Relaxed crystal structures

Al3B (R-3m), relaxed in r2SCAN:
{"group": "R-3m", "cell": {"a": 3.327, "c": 18.888}, "sites": [["Al", "3a", 0, 0, 0], ["Al", "6c", 0, 0, 0.2191], ["B", "3b", 0, 0, 0.5]]}

Al3B (Cmcm), relaxed in r2SCAN:
{"group": "Cmcm", "cell": {"a": 2.999, "b": 24.911, "c": 2.907}, "sites": [["Al", "4c", 0, 0.056, 0.25], ["Al", "4c", 0, 0.3672, 0.25], ["Al", "4c", 0, 0.2115, 0.25], ["B", "4c", 0, 0.485, 0.25]]}

Al3B (P-6m2), relaxed in r2SCAN:
{"group": "P-6m2", "cell": {"a": 2.924, "c": 145.229}, "sites": [["Al", "1a", 0, 0, 0], ["Al", "1d", "1/3", "2/3", 0.5], ["Al", "2g", 0, 0, 0.0225], ["Al", "2g", 0, 0, 0.0451], ["Al", "2g", 0, 0, 0.0676], ["Al", "2g", 0, 0, 0.0903], ["Al", "2g", 0, 0, 0.1131], ["Al", "2h", "1/3", "2/3", 0.1284], ["Al", "2i", "2/3", "1/3", 0.1439], ["Al", "2g", 0, 0, 0.1593], ["Al", "2h", "1/3", "2/3", 0.1748], ["Al", "2i", "2/3", "1/3", 0.1903], ["Al", "2g", 0, 0, 0.2058], ["Al", "2h", "1/3", "2/3", 0.2213], ["Al", "2i", "2/3", "1/3", 0.2367], ["Al", "2g", 0, 0, 0.2522], ["Al", "2h", "1/3", "2/3", 0.2677], ["Al", "2i", "2/3", "1/3", 0.2832], ["Al", "2g", 0, 0, 0.2987], ["Al", "2h", "1/3", "2/3", 0.3141], ["Al", "2i", "2/3", "1/3", 0.3296], ["Al", "2g", 0, 0, 0.3451], ["Al", "2h", "1/3", "2/3", 0.3606], ["Al", "2i", "2/3", "1/3", 0.376], ["Al", "2g", 0, 0, 0.3915], ["Al", "2h", "1/3", "2/3", 0.407], ["Al", "2i", "2/3", "1/3", 0.4225], ["Al", "2g", 0, 0, 0.438], ["Al", "2h", "1/3", "2/3", 0.4535], ["Al", "2i", "2/3", "1/3", 0.469], ["Al", "2g", 0, 0, 0.4844], ["B", "2h", "1/3", "2/3", 0.0113], ["B", "2i", "2/3", "1/3", 0.0113], ["B", "2h", "1/3", "2/3", 0.0338], ["B", "2i", "2/3", "1/3", 0.0338], ["B", "2h", "1/3", "2/3", 0.0563], ["B", "2i", "2/3", "1/3", 0.0563], ["B", "2h", "1/3", "2/3", 0.0788], ["B", "2i", "2/3", "1/3", 0.0788], ["B", "2h", "1/3", "2/3", 0.1012], ["B", "2i", "2/3", "1/3", 0.1015]]}

Al3B (P2/m), relaxed in r2SCAN:
{"group": "P2/m", "cell": {"a": 5.05, "b": 2.935, "c": 74.204, "beta": 91.14}, "sites": [["Al", "1g", 0.5, 0, 0.5], ["Al", "1f", 0, 0.5, 0.5], ["Al", "2m", 0.0071, 0, 0.0221], ["Al", "2n", 0.5076, 0.5, 0.0229], ["Al", "2m", 0.0197, 0, 0.0648], ["Al", "2m", 0.0344, 0, 0.1077], ["Al", "2n", 0.5356, 0.5, 0.1067], ["Al", "2m", 0.3842, 0, 0.1375], ["Al", "2n", 0.8821, 0.5, 0.1376], ["Al", "2m", 0.7262, 0, 0.1677], ["Al", "2n", 0.2272, 0.5, 0.1677], ["Al", "2m", 0.0701, 0, 0.198], ["Al", "2n", 0.5702, 0.5, 0.198], ["Al", "2m", 0.4132, 0, 0.2283], ["Al", "2n", 0.9132, 0.5, 0.2283], ["Al", "2m", 0.7573, 0, 0.2585], ["Al", "2n", 0.2573, 0.5, 0.2585], ["Al", "2m", 0.0998, 0, 0.2886], ["Al", "2n", 0.6002, 0.5, 0.2886], ["Al", "2m", 0.4428, 0, 0.3188], ["Al", "2n", 0.9426, 0.5, 0.3188], ["Al", "2m", 0.7854, 0, 0.3491], ["Al", "2n", 0.2852, 0.5, 0.3491], ["Al", "2m", 0.1279, 0, 0.3792], ["Al", "2n", 0.6281, 0.5, 0.3792], ["Al", "2m", 0.4712, 0, 0.4094], ["Al", "2n", 0.9711, 0.5, 0.4094], ["Al", "2m", 0.8141, 0, 0.4396], ["Al", "2n", 0.3142, 0.5, 0.4396], ["Al", "2m", 0.1571, 0, 0.4698], ["Al", "2n", 0.657, 0.5, 0.4698], ["B", "2m", 0.334, 0, 0], ["B", "2n", 0.8324, 0.5, 0], ["B", "2m", 0.3468, 0, 0.0433], ["B", "2m", 0.6809, 0, 0.0432], ["B", "2n", 0.8454, 0.5, 0.0431], ["B", "2n", 0.1819, 0.5, 0.043], ["B", "2m", 0.3613, 0, 0.0865], ["B", "2m", 0.6958, 0, 0.0867], ["B", "2n", 0.8605, 0.5, 0.0865], ["B", "2n", 0.1961, 0.5, 0.0867]]}

Al3B (P-3), relaxed in r2SCAN:
{"group": "P-3", "cell": {"a": 4.838, "c": 33.033}, "sites": [["B", "6g", 0.8776, 0.12, 0.0415], ["B", "6g", 0.1983, 0.803, 0.0094], ["Al", "2c", 0, 0, 0.107], ["Al", "2d", "1/3", "2/3", 0.1178], ["Al", "2d", "2/3", "1/3", 0.0829], ["Al", "6g", 0.3337, 0.0064, 0.1816], ["Al", "6g", 0.6656, -0.0016, 0.2524], ["Al", "2c", 0, 0, 0.3231], ["Al", "2d", "1/3", "2/3", 0.3227], ["Al", "2d", "2/3", "1/3", 0.3231], ["Al", "6g", 0.3335, -0.0005, 0.3935], ["Al", "6g", 0.6668, 0.0001, 0.4644]]}

Al3B (P-3), no spin, relaxed in r2SCAN:
{"group": "P-3", "cell": {"a": 4.891, "c": 32.043}, "sites": [["B", "6g", 0.8871, 0.1245, 0.0423], ["B", "6g", 0.1929, 0.7978, 0.009], ["Al", "6g", 0.3464, 0.0054, 0.1044], ["Al", "2c", 0, 0, 0.1743], ["Al", "2d", "1/3", "2/3", 0.1772], ["Al", "2d", "2/3", "1/3", 0.1757], ["Al", "6g", 0.6688, 0.0016, 0.2482], ["Al", "6g", 0.3334, -0.0004, 0.3201], ["Al", "2c", 0, 0, 0.3921], ["Al", "2d", "1/3", "2/3", 0.392], ["Al", "2d", "2/3", "1/3", 0.392], ["Al", "6g", 0.6666, -0.0003, 0.464]]}

Al2B5 (Pmmm), no spin, relaxed in r2SCAN:
{"group": "Pmmm", "cell": {"a": 5.157, "b": 2.992, "c": 15.994}, "sites": [["Al", "2q", 0, 0, 0.1024], ["Al", "2t", 0.5, 0.5, 0.1074], ["Al", "2q", 0, 0, 0.3016], ["Al", "1c", 0, 0, 0.5], ["Al", "1h", 0.5, 0.5, 0.5], ["B", "2i", 0.3341, 0, 0], ["B", "2k", 0.8325, 0.5, 0], ["B", "4w", 0.3327, 0, 0.201], ["B", "4x", 0.8331, 0.5, 0.1994], ["B", "4w", 0.3337, 0, 0.4011], ["B", "4x", 0.832, 0.5, 0.4018]]}

Al3B (P-3m1), relaxed in r2SCAN:
{"group": "P-3m1", "cell": {"a": 2.927, "c": 58.543}, "sites": [["Al", "1a", 0, 0, 0], ["Al", "1b", 0, 0, 0.5], ["Al", "2c", 0, 0, 0.0565], ["Al", "2c", 0, 0, 0.1546], ["Al", "2c", 0, 0, 0.2697], ["Al", "2c", 0, 0, 0.3849], ["Al", "2d", "1/3", "2/3", 0.1167], ["Al", "2d", "1/3", "2/3", 0.2315], ["Al", "2d", "1/3", "2/3", 0.3465], ["Al", "2d", "1/3", "2/3", 0.4616], ["Al", "2d", "1/3", "2/3", 0.5767], ["Al", "2d", "1/3", "2/3", 0.6919], ["Al", "2d", "1/3", "2/3", 0.8069], ["B", "2d", "1/3", "2/3", 0.0275], ["B", "2d", "1/3", "2/3", 0.0808], ["B", "2d", "1/3", "2/3", 0.9164], ["B", "2d", "1/3", "2/3", 0.9723]]}

Al5B3 (P21/m), no spin, relaxed in r2SCAN:
{"group": "P2_1/m", "cell": {"a": 6.33, "b": 3.668, "c": 8.961, "beta": 89.19}, "sites": [["Al", "2e", 0.6064, 0.25, 0.0955], ["Al", "2e", 0.9488, 0.25, 0.9065], ["Al", "2e", 0.2435, 0.25, 0.2418], ["Al", "2e", 0.8868, 0.25, 0.404], ["Al", "2e", 0.5492, 0.25, 0.6049], ["B", "2e", 0.9261, 0.25, 0.1628], ["B", "2e", 0.5992, 0.25, 0.8443], ["B", "2e", 0.2542, 0.25, 0.4826]]}
